Relaxed surfaces of Sr2ErBiO6 (P21/c)

Miller indices refer to the conventional cell with roughly a = 5.9 Å, b = 6.0 Å, c = 10.3 Å, beta = 125.0°. A slab's termination, or an adsorbate's site, needn't be the most stable one. Unless it was free, the lattice is the bulk crystal's, which may come from another functional.

A (111) slab with NH3 added as an adsorbate (Bi6Er6H3NO36Sr12), relaxed in r2SCAN with the first 19 atoms held:
64
Lattice="8.3767 0 0 -0.1535 11.8221 0 0 0 24.0104" pbc="T T F"
O 8.245 4.646 6.785
O 0.047 10.603 6.803
O 4.195 0.79 6.855
O 4.027 6.719 6.869
O 6.335 8.569 7.359
Sr 6.205 5.936 7.583
Er 4.254 2.631 7.718
Sr 2.026 5.823 7.731
Er 4.197 8.564 7.749
Sr 6.228 11.747 7.698
O 6.434 2.474 7.781
Bi 0.042 3.018 7.948
O 2.141 3.258 7.923
Bi -0.088 8.947 7.927
Sr 2.17 11.572 7.888
O 2.02 8.863 8.108
O 0.352 1.13 8.778
O 8.246 7.019 8.764
O 4.421 10.563 9.041
O 4.696 4.595 9.112
O 4.044 1.725 9.625
O 4.416 7.649 9.648
O 7.873 10.006 9.609
O 8.205 3.943 9.759
O 2.192 5.775 10.267
Sr 2.238 3.081 10.604
O 2.106 11.311 10.64
Sr 6.056 3.006 10.734
Er 0.053 5.884 10.748
Er -0.044 11.809 10.741
Bi 4.237 5.867 10.754
Sr 2.367 8.785 10.758
Bi 4.158 11.801 10.754
O 6.36 0.461 10.884
Sr 6.257 8.711 10.904
O 6.286 6.038 11.208
O 0.253 7.839 11.714
O 0.687 1.725 11.927
O 4.045 4.143 11.897
O 4.446 10.069 11.929
O 3.757 7.187 12.385
O 4.052 1.15 12.488
O 0.292 4.762 12.695
O 8.077 10.651 12.746
O 6.499 3.009 13.294
Bi 0.05 8.747 13.531
Bi 0.197 2.846 13.56
O 6.327 8.451 13.552
O 2.039 9.326 13.631
Sr 2.132 0.045 13.691
Sr 6.251 0.267 13.66
Er 4.205 8.977 13.689
Sr 6.474 5.889 13.762
Er 4.318 3.158 13.943
Sr 2.301 5.78 13.924
O 2.131 3.214 14.167
O 0.017 1.184 14.678
O 4.473 5.087 14.674
O 0.267 7.129 14.692
O 4.265 10.733 14.867
H 4.405 11.528 15.429
N 4.87 1.569 15.587
H 5.708 1.826 16.109
H 4.154 1.565 16.313
